Relaxed surfaces of Os3Ge3Al2 (P-4n2)

Miller indices refer to the conventional cell with roughly a = 5.9 Å, c = 14.0 Å. A slab's termination, or an adsorbate's site, needn't be the most stable one. Unless it was free, the lattice is the bulk crystal's, which may come from another functional.

A (103) slab (24 Al, 36 Ge and 36 Os atoms), relaxed in r2SCAN with the first 42 atoms held:
96
Lattice="5.8552 0 0 0 22.3994 0 0 0 25.1182" pbc="T T F"
Al 1.842 8.676 10.539
Al 1.086 19.876 10.539
Al 3.846 1.52 10.662
Al 4.937 12.72 10.662
Ge 0.87 6.162 10.823
Ge 2.058 17.361 10.823
Ge 3.901 10.297 10.918
Ge 4.882 21.496 10.918
Ge 1.698 3.112 11.108
Ge 1.23 14.312 11.108
Al 4.013 7.236 11.679
Al 4.77 18.435 11.679
Al 0.919 11.017 12.009
Al 2.009 22.216 12.009
Os 0 1.282 12.111
Os 0 8.764 12.131
Os 2.928 12.482 12.111
Os 2.928 19.964 12.131
Os 2.928 5.046 12.15
Os 0 16.246 12.15
Ge 4.986 3.498 12.93
Ge 3.797 14.698 12.93
Os 2.928 2.016 13.039
Os 2.928 9.421 12.961
Os 0 13.216 13.039
Os 0 20.621 12.961
Os 0 5.812 13.117
Os 2.928 17.011 13.117
Ge 1.954 7.232 13.343
Ge 0.974 18.431 13.343
Ge 4.626 11.084 13.662
Ge 4.157 22.284 13.662
Al 1.842 4.085 14.172
Al 1.086 15.284 14.172
Al 4.937 8.128 14.295
Al 3.846 19.328 14.295
Ge 0.87 1.57 14.456
Ge 2.058 12.77 14.456
Ge 3.901 5.705 14.551
Ge 4.882 16.905 14.551
Ge 1.23 9.72 14.741
Ge 1.698 20.92 14.741
Ge 1.871 0.107 7.321
Ge 1.057 11.307 7.321
Ge 4.509 3.889 7.464
Ge 4.274 15.089 7.464
Ge 1.427 7.688 7.755
Ge 1.5 18.888 7.755
Al 4.762 0.624 8.11
Al 4.021 11.823 8.11
Al 1.838 4.362 8.348
Al 1.09 15.562 8.348
Os 2.881 2.158 8.508
Os 2.787 9.66 8.528
Os 0.046 13.358 8.508
Os 0.141 20.86 8.528
Os 5.782 5.837 8.586
Os 3.001 17.037 8.586
Ge 4.86 8.119 9.084
Ge 3.923 19.319 9.084
Os 5.796 2.802 9.359
Os 2.905 6.631 9.418
Os 2.987 14.002 9.359
Os 0.023 17.831 9.418
Os 5.813 10.39 9.473
Os 2.97 21.589 9.473
Ge 0.993 0.635 9.73
Ge 1.934 11.835 9.73
Ge 4.16 4.505 10.074
Ge 4.622 15.704 10.074
Al 3.967 2.624 15.27
Al 4.815 13.824 15.27
Os 2.875 0.436 15.758
Os 0.036 4.137 15.792
Al 0.973 6.416 15.842
Os 2.929 7.968 15.759
Os 0.053 11.636 15.758
Os 2.891 15.337 15.792
Al 1.954 17.616 15.842
Os 5.854 19.168 15.759
Os 2.94 4.754 16.544
Os 5.843 15.953 16.544
Os 5.806 8.607 16.586
Ge 4.018 10.214 16.569
Os 2.977 19.806 16.586
Ge 4.765 21.414 16.569
Os 5.795 1.223 16.697
Os 2.988 12.422 16.697
Ge 1.762 2.715 17.087
Ge 1.166 13.915 17.087
Ge 4.525 6.575 17.192
Ge 4.258 17.775 17.192
Al 1.604 10.333 17.333
Al 1.323 21.533 17.333
Al 4.503 3.096 17.728
Al 4.28 14.296 17.728

A (100) slab (16 Al, 24 Ge and 24 Os atoms), relaxed in r2SCAN:
64
Lattice="5.8552 0 0 0 13.899 0 0 0 25.6219" pbc="T T F"
Ge 0.771 3.47 7.411
Al 3.49 4.676 7.508
Ge 5.056 7.993 7.451
Al 2.12 9.205 7.578
Ge 5.134 12.736 7.877
Os 0.069 10.374 8.344
Os 5.691 5.731 8.428
Os 0.014 1.25 8.465
Os 2.953 6.961 8.469
Os 3.103 11.448 8.519
Os 2.714 2.458 8.555
Ge 1.725 13.47 9.041
Ge 4.808 3.441 9.337
Al 4.025 9.192 9.417
Al 1.841 4.777 9.526
Ge 0.889 7.728 9.612
Ge 3.875 0.836 10.088
Ge 1.866 10.496 10.311
Al 5.014 11.686 10.29
Al 0.988 2.189 10.513
Ge 4.072 6.05 10.488
Os 5.846 9.339 11.309
Os 2.922 12.7 11.338
Os 5.844 13.888 11.347
Os 2.848 3.496 11.404
Os 5.776 4.485 11.36
Os 2.902 8.112 11.361
Ge 1.674 6.065 12.244
Al 4.7 2.148 12.287
Ge 3.85 10.39 12.291
Al 0.913 11.737 12.418
Ge 2.032 0.807 12.587
Ge 4.96 7.757 13.035
Al 3.84 4.787 13.204
Ge 0.923 3.44 13.331
Al 1.772 9.097 13.335
Ge 4.602 13.015 13.378
Os 5.776 10.446 14.218
Os 5.829 1.163 14.261
Os 2.918 2.389 14.313
Os 5.85 5.751 14.284
Os 2.917 6.939 14.275
Os 2.849 11.434 14.262
Al 3.915 9.138 15.109
Ge 1.144 12.999 15.134
Ge 4.794 3.547 15.311
Al 2.086 4.737 15.332
Ge 0.947 7.785 15.534
Ge 3.817 0.778 16.01
Al 4.768 11.727 16.096
Al 1.098 2.242 16.205
Ge 1.88 10.391 16.285
Ge 4.653 6.521 16.581
Os 0.175 4.498 17.103
Os 5.642 9.408 17.067
Os 0.025 0.012 17.153
Os 2.941 8.2 17.157
Os 2.764 12.681 17.194
Os 2.997 3.425 17.278
Ge 2.207 5.787 17.745
Al 5.048 2.255 18.044
Al 0.563 11.626 18.114
Ge 2.128 1.043 18.171
Ge 3.699 10.42 18.211

A (103) slab (24 Al, 36 Ge and 36 Os atoms), relaxed in r2SCAN with the first 42 atoms held:
96
Lattice="5.8552 0 0 0 22.3994 0 0 0 25.2796" pbc="T T F"
Al 1.086 10.693 10.539
Al 1.842 21.892 10.539
Al 4.937 3.536 10.662
Al 3.846 14.736 10.662
Ge 2.058 8.178 10.823
Ge 0.87 19.378 10.823
Ge 3.901 1.113 10.918
Ge 4.882 12.313 10.918
Ge 1.23 5.129 11.108
Ge 1.698 16.328 11.108
Al 4.77 9.252 11.679
Al 4.013 20.452 11.679
Al 0.919 1.833 12.009
Al 2.009 13.033 12.009
Os 2.928 3.299 12.111
Os 2.928 10.781 12.131
Os 0 14.498 12.111
Os 0 21.98 12.131
Os 0 7.063 12.15
Os 2.928 18.262 12.15
Ge 3.797 5.515 12.93
Ge 4.986 16.714 12.93
Os 2.928 0.237 12.961
Os 0 4.033 13.039
Os 0 11.437 12.961
Os 2.928 15.232 13.039
Os 2.928 7.828 13.117
Os 0 19.028 13.117
Ge 0.974 9.248 13.343
Ge 1.954 20.448 13.343
Ge 4.626 1.901 13.662
Ge 4.157 13.101 13.662
Al 1.086 6.101 14.172
Al 1.842 17.301 14.172
Al 3.846 10.144 14.295
Al 4.937 21.344 14.295
Ge 2.058 3.586 14.456
Ge 0.87 14.786 14.456
Ge 4.882 7.721 14.551
Ge 3.901 18.921 14.551
Ge 1.23 0.537 14.741
Ge 1.698 11.737 14.741
Ge 1.056 2.124 7.317
Ge 4.546 17.163 7.429
Ge 4.279 5.898 7.479
Ge 1.411 20.93 7.769
Ge 1.536 9.813 7.865
Al 4.018 2.635 8.105
Al 4.607 13.795 8.124
Al 1.848 17.684 8.347
Al 1.075 6.364 8.373
Os 2.786 0.48 8.524
Os 0.042 4.16 8.5
Os 2.99 7.829 8.593
Os 5.842 11.622 8.607
Os 2.959 15.572 8.613
Os 5.766 19.086 8.593
Ge 1.118 13.837 8.982
Ge 3.923 10.086 9.078
Ge 4.863 21.351 9.116
Os 0.051 16.006 9.295
Os 2.983 4.807 9.363
Os 0.026 8.613 9.43
Os 2.976 12.353 9.444
Os 2.902 19.88 9.419
Os 5.815 1.215 9.48
Ge 1.936 2.645 9.732
Ge 4.115 17.663 10.008
Ge 4.592 6.52 10.096
Al 4.83 4.624 15.27
Al 3.997 15.818 15.259
Al 0.936 19.634 15.493
Os 2.955 21.135 15.742
Os 0.036 2.426 15.769
Os 2.892 6.127 15.8
Os 0.004 10.007 15.767
Os 2.866 13.669 15.773
Os 5.802 17.429 15.818
Al 1.95 8.424 15.851
Os 5.833 6.73 16.534
Ge 4.055 0.94 16.638
Os 2.983 10.626 16.582
Ge 4.762 12.259 16.573
Os 2.863 18.146 16.629
Os 2.996 3.198 16.708
Os 5.792 14.489 16.71
Os 0.061 21.702 16.654
Ge 1.767 15.993 17.042
Ge 1.201 4.726 17.138
Ge 4.277 8.594 17.184
Ge 4.872 19.491 17.225
Al 1.315 12.357 17.326
Al 1.587 1.185 17.369
Al 4.318 5.045 17.728
Al 4.494 16.377 17.745
Ge 1.891 20.296 17.855

A (110) slab (24 Al, 36 Ge and 36 Os atoms), relaxed in r2SCAN with the first 32 atoms held:
96
Lattice="8.2805 0 0 0 13.899 0 0 0 26.0768" pbc="T T F"
Al 0.118 9.122 11.33
Al 4.022 11.727 11.33
Ge 7.695 0.835 11.729
Ge 4.726 6.115 11.729
Os 2.07 1.183 11.983
Ge 0.693 3.475 11.983
Ge 3.447 3.475 11.983
Os 6.21 3.475 11.983
Os 2.07 5.766 11.983
Os 6.21 8.133 11.983
Os 2.07 10.424 11.983
Os 6.21 12.716 11.983
Ge 4.726 0.835 12.238
Ge 7.695 6.115 12.238
Al 4.022 9.122 12.636
Al 0.118 11.727 12.636
Ge 6.21 10.424 13.36
Ge 1.816 7.784 13.467
Ge 2.325 13.064 13.467
Al 6.863 2.172 13.935
Al 5.558 4.777 13.935
Os 0 0 14.053
Os 4.14 2.416 14.053
Os 0 4.533 14.053
Os 4.14 6.949 14.053
Os 0 9.366 14.053
Os 4.14 11.483 14.053
Al 1.417 2.172 14.171
Al 2.723 4.777 14.171
Ge 6.465 7.784 14.639
Ge 5.956 13.064 14.639
Ge 2.07 10.424 14.747
Al 4.241 9.094 7.322
Al 8.179 11.755 7.322
Ge 3.973 0.389 7.455
Ge 0.167 6.561 7.455
Ge 4.684 3.457 7.65
Ge 7.737 3.493 7.65
Os 2.07 3.475 7.85
Os 6.264 1.296 7.894
Os 6.157 5.653 7.894
Os 2.117 7.961 7.99
Os 2.023 12.888 7.99
Ge 0.487 0.903 8.056
Ge 3.653 6.046 8.056
Os 6.21 10.424 8.052
Al 8.212 9.14 8.536
Al 4.209 11.708 8.536
Ge 2.07 10.424 8.793
Ge 5.941 7.846 9.179
Ge 6.48 13.003 9.179
Al 2.707 2.099 9.703
Al 1.433 4.851 9.703
Os 8.278 2.479 9.918
Os 4.143 4.47 9.918
Al 5.548 2.236 9.975
Al 6.873 4.714 9.975
Os 8.219 6.956 9.957
Os 4.077 9.417 9.992
Os 0.063 11.431 9.992
Os 4.202 13.893 9.957
Ge 2.289 7.785 10.493
Ge 1.851 13.063 10.493
Ge 6.21 10.424 10.613
Al 4.25 9.107 15.483
Al 8.171 11.742 15.483
Ge 3.522 0.888 15.879
Ge 0.618 6.061 15.879
Os 6.21 10.424 16.035
Os 6.205 1.236 16.133
Os 2.07 3.475 16.149
Ge 4.847 3.471 16.128
Ge 7.574 3.478 16.128
Os 6.215 5.714 16.133
Os 2.051 8.122 16.056
Os 2.089 12.727 16.056
Ge 0.598 0.874 16.367
Ge 3.542 6.076 16.367
Al 8.172 9.148 16.89
Al 4.248 11.7 16.89
Ge 2.07 10.424 17.603
Ge 6.013 7.62 17.737
Ge 6.408 13.229 17.737
Os 4.184 9.24 18.023
Os 8.237 11.608 18.023
Os 4.05 0.115 18.09
Os 0.091 6.835 18.09
Os 0.021 2.482 18.154
Os 4.12 4.467 18.154
Al 2.709 2.29 18.349
Al 1.431 4.66 18.349
Al 5.534 2.26 18.426
Al 6.886 4.69 18.426
Ge 2.327 7.71 18.603
Ge 1.813 13.139 18.603
Ge 6.21 10.424 18.658

A (113) slab (32 Al, 48 Ge and 48 Os atoms), relaxed in r2SCAN with the first 48 atoms held:
128
Lattice="8.2805 0 0 4.1403 18.6402 0 0 0 27.517" pbc="T T F"
Al 4.022 5.041 11.43
Ge 7.695 16.133 11.454
Ge 1.816 6.592 11.701
Os 4.14 7.605 11.821
Os 8.281 13.744 11.754
Al 5.558 14.005 11.829
Os 8.281 1.466 11.887
Al 11.003 13.847 12.005
Ge 6.21 2.717 12.076
Al 8.399 4.171 12.404
Os 6.21 5.343 12.576
Ge 4.834 11.575 12.593
Ge 7.587 11.575 12.593
Os 10.351 11.575 12.593
Os 6.21 17.807 12.609
Al 4.258 0.34 12.781
Ge 2.07 1.793 13.11
Al 2.723 9.303 13.18
Os 4.14 3.044 13.298
Al 5.558 9.146 13.356
Os 8.281 9.407 13.431
Os 4.14 15.546 13.364
Ge 10.096 16.558 13.484
Ge 7.695 7.017 13.731
Al 4.022 18.11 13.755
Ge 2.325 4.614 13.915
Os 6.21 0.876 14.136
Ge 4.726 6.678 14.11
Os 6.21 13.284 14.12
Os 2.07 7.108 14.153
Ge 8.866 13.713 14.162
Ge 6.465 15.777 14.357
Al 8.162 2.282 14.517
Ge 3.554 13.374 14.542
Ge 5.956 3.833 14.789
Os 4.14 10.985 14.841
Os 8.281 4.846 14.908
Al 9.698 11.246 14.916
Os 8.281 17.347 14.975
Al 6.863 11.088 15.092
Ge 6.21 18.598 15.163
Al 4.258 1.412 15.491
Os 2.07 2.584 15.663
Ge 3.447 8.816 15.68
Os 6.21 8.816 15.68
Ge 8.974 8.816 15.68
Os 10.351 15.048 15.696
Al 4.258 16.221 15.869
Os 8.222 2.484 7.429
Ge 6.044 3.684 7.397
Al 8.291 4.924 7.651
Os 1.912 0.304 8.12
Ge 4.282 0.903 8.065
Al 8.504 7.545 8.073
Ge 7.747 0.213 8.192
Os 6.319 6.377 8.249
Ge 2.237 2.812 8.25
Ge 6.388 8.906 8.659
Os 4.118 4.302 8.843
Ge 2.14 5.748 8.817
Os 4.251 16.569 8.781
Al 6.82 16.72 8.802
Al 10.07 17.03 8.852
Os 8.548 10.01 8.953
Ge 3.744 14.278 9.194
Al 4.234 6.999 9.339
Os 6.161 1.848 9.415
Ge 8.74 14.472 9.375
Os 6.228 14.497 9.614
Os 2.017 8.16 9.651
Al 8.359 3.074 9.776
Al 6.994 12.082 9.925
Ge 6.213 4.548 10.066
Al 9.832 12.076 10.095
Os 8.348 5.712 10.252
Os 8.311 18.304 10.257
Ge 3.736 9.776 10.385
Os 4.195 12.243 10.37
Ge 1.837 0.718 10.459
Al 4.06 2.24 10.675
Ge 6.54 7.356 10.889
Os 6.231 9.871 11.043
Os 2.086 3.585 11.063
Os 10.292 16.046 11.092
Ge 4.687 16.474 11.113
Ge 9.101 9.646 11.206
Ge 10.604 18.533 11.299
Os 8.243 0.274 16.333
Ge 10.357 17.578 16.258
Al 1.451 6.366 16.413
Al 6.944 6.54 16.362
Os 8.351 12.808 16.471
Ge 5.946 13.722 16.523
Os 4.199 6.675 16.564
Al 8.15 15.406 16.813
Ge 6.425 1.846 16.918
Ge 3.53 4.295 16.95
Ge 8.815 3.897 17.142
Os 10.388 10.444 17.143
Os 6.168 4.357 17.224
Os 6.175 16.903 17.248
Ge 4.794 10.759 17.278
Ge 10.761 12.929 17.306
Al 8.19 18.219 17.505
Ge 1.808 1.092 17.769
Os 8.383 8.183 17.923
Os 4.146 14.621 17.943
Os 4.173 2.102 18.017
Ge 7.906 10.675 18.025
Al 5.832 8.251 18.087
Al 2.718 8.221 18.165
Os 6.227 12.401 18.526
Ge 10.364 15.752 18.493
Al 4.105 17.21 18.527
Os 2.143 5.842 18.637
Os 10.324 18.479 18.734
Al 8.324 13.678 18.872
Ge 4.662 6.028 18.996
Ge 7.92 6.077 19.04
Os 8.151 16.201 19.247
Ge 6.104 14.781 19.328
Al 5.999 3.206 19.412
Al 2.732 3.677 19.536
Os 8.425 3.772 19.466
Ge 6.335 17.717 19.744
Ge 7.861 1.364 19.808
Ge 4.351 0.647 20.142
Os 1.97 1.461 20.134

A (111) slab (48 Al, 72 Ge and 72 Os atoms), relaxed in r2SCAN with the first 70 atoms held:
192
Lattice="8.2805 0 0 0 29.005 0 0 0 26.2839" pbc="T T F"
Ge 0.693 1.557 11.158
Ge 3.447 1.557 11.158
Os 6.21 1.557 11.158
Os 2.07 16.06 11.158
Ge 4.834 16.06 11.158
Ge 7.587 16.06 11.158
Ge 6.465 11.506 11.35
Ge 2.325 26.009 11.35
Os 0 9.823 11.46
Os 4.14 24.325 11.46
Ge 4.726 4.16 11.668
Ge 0.586 18.663 11.668
Os 2.07 3.753 11.812
Ge 6.21 8.61 11.822
Os 6.21 18.256 11.812
Ge 2.07 23.113 11.822
Al 0.118 7.156 12.144
Os 4.14 12.139 12.15
Al 4.258 21.658 12.144
Os 0 26.641 12.15
Ge 7.695 4.015 12.156
Ge 3.554 18.517 12.156
Os 6.21 6.021 12.488
Ge 1.816 11.172 12.473
Os 2.07 20.524 12.488
Ge 5.956 25.674 12.473
Al 2.723 14.254 12.657
Al 6.863 28.757 12.657
Os 0 14.454 12.84
Os 4.14 28.957 12.84
Al 4.022 9.652 12.888
Al 5.558 14.187 12.883
Al 8.162 24.155 12.888
Al 1.417 28.689 12.883
Os 2.07 8.217 13.142
Os 6.21 22.72 13.142
Os 0 1.98 13.444
Al 5.558 2.248 13.401
Al 4.022 6.783 13.396
Os 4.14 16.483 13.444
Al 1.417 16.751 13.401
Al 8.162 21.285 13.396
Al 2.723 2.181 13.627
Al 6.863 16.683 13.627
Ge 1.816 5.263 13.811
Os 6.21 10.414 13.796
Ge 5.956 19.766 13.811
Os 2.07 24.916 13.796
Os 4.14 4.296 14.134
Al 0.118 9.279 14.139
Ge 7.695 12.42 14.128
Os 0 18.799 14.134
Al 4.258 23.782 14.139
Ge 3.554 26.923 14.128
Ge 6.21 7.824 14.461
Os 2.07 12.681 14.472
Ge 2.07 22.327 14.461
Os 6.21 27.184 14.472
Ge 4.726 12.275 14.616
Ge 0.586 26.777 14.616
Os 0 6.612 14.824
Os 4.14 21.115 14.824
Ge 6.465 4.929 14.934
Ge 2.325 19.431 14.934
Os 2.07 0.375 15.126
Ge 4.834 0.375 15.126
Ge 7.587 0.375 15.126
Ge 0.693 14.878 15.126
Ge 3.447 14.878 15.126
Os 6.21 14.878 15.126
Ge 4.449 3.391 6.976
Ge 7.927 2.976 7.178
Os 2.06 2.679 7.262
Ge 2.242 12.671 7.546
Ge 6.513 27.061 7.561
Ge 0.295 5.875 7.7
Ge 4.289 20.376 7.72
Ge 6.297 23.975 7.734
Os 6.306 4.842 7.841
Ge 2.027 9.603 7.835
Os 4.037 11.035 7.822
Os 0.016 25.355 7.848
Al 4.282 8.469 8.13
Os 1.962 19.499 8.061
Os 0.071 13.407 8.315
Ge 7.797 19.757 8.283
Al 0.23 22.764 8.279
Os 4.304 27.789 8.303
Ge 1.985 26.75 8.444
Al 2.775 0.81 8.536
Ge 6.033 12.268 8.487
Ge 3.924 5.528 8.557
Os 2.133 7.217 8.632
Al 6.872 15.54 8.627
Os 6.219 21.645 8.605
Al 5.731 0.887 8.729
Al 1.492 15.489 8.732
Os 0.058 1.25 8.875
Al 8.173 10.897 8.892
Os 4.203 15.689 8.927
Al 4.132 25.312 8.864
Os 6.19 9.502 9.249
Al 5.668 17.904 9.287
Os 2.059 24.107 9.261
Al 1.525 3.628 9.363
Al 2.826 17.733 9.419
Os 4.197 3.154 9.452
Al 8.222 8.11 9.464
Os 0.032 17.709 9.465
Al 3.974 22.533 9.478
Al 6.899 3.325 9.609
Ge 6.084 6.707 9.582
Os 2.042 11.544 9.921
Ge 1.797 20.946 9.906
Os 6.22 26.059 9.922
Ge 3.609 13.585 10.114
Ge 7.782 28.106 10.09
Os 8.261 5.522 10.205
Os 4.151 19.978 10.191
Al 4.226 10.451 10.252
Al 0.061 24.914 10.301
Ge 2.1 9.007 10.53
Os 6.223 13.882 10.51
Ge 6.19 23.496 10.472
Os 2.088 28.377 10.501
Ge 0.634 13.531 10.649
Ge 4.78 28.001 10.661
Os 4.158 7.74 10.874
Os 8.27 22.299 10.913
Ge 2.29 6.118 11.038
Ge 6.445 20.603 10.994
Ge 2.29 10.317 15.246
Ge 6.445 24.837 15.29
Os 4.158 8.695 15.409
Os 8.27 23.141 15.37
Ge 0.634 2.904 15.635
Ge 4.78 17.438 15.623
Os 6.223 2.553 15.774
Ge 2.1 7.428 15.753
Os 2.088 17.063 15.782
Ge 6.19 21.943 15.812
Al 4.226 5.984 16.032
Al 0.061 20.526 15.983
Os 8.261 10.912 16.079
Os 4.151 25.462 16.093
Ge 3.609 2.85 16.17
Ge 7.782 17.334 16.194
Os 2.042 4.891 16.363
Os 6.22 19.38 16.362
Ge 1.797 24.494 16.378
Ge 6.084 9.728 16.702
Al 6.899 13.11 16.674
Al 8.222 8.325 16.82
Os 4.197 13.281 16.832
Al 3.974 22.907 16.806
Os 0.032 27.731 16.819
Al 1.525 12.807 16.92
Al 2.826 27.707 16.864
Os 6.19 6.933 17.034
Os 2.059 21.333 17.022
Al 5.668 27.536 16.997
Os 4.203 0.745 17.357
Al 8.173 5.538 17.392
Os 0.058 15.185 17.409
Al 4.132 20.128 17.42
Al 1.492 0.946 17.551
Al 5.731 15.548 17.554
Al 6.872 0.895 17.657
Os 2.133 9.218 17.651
Ge 3.924 10.907 17.727
Al 2.775 15.625 17.747
Os 6.219 23.795 17.679
Ge 6.033 4.167 17.797
Ge 1.985 18.689 17.84
Os 0.071 3.028 17.969
Os 4.304 17.651 17.981
Al 0.23 22.676 18.005
Ge 7.797 25.683 18.001
Al 4.282 7.966 18.154
Os 1.962 25.941 18.223
Ge 2.027 6.832 18.449
Os 6.306 11.593 18.443
Os 0.016 20.085 18.436
Os 4.037 5.4 18.462
Ge 6.297 21.464 18.55
Ge 0.295 10.56 18.584
Ge 4.289 25.063 18.564
Ge 2.242 3.763 18.738
Ge 6.513 18.379 18.723
Os 2.06 13.756 19.022
Ge 7.927 13.459 19.106
Ge 4.449 13.044 19.308
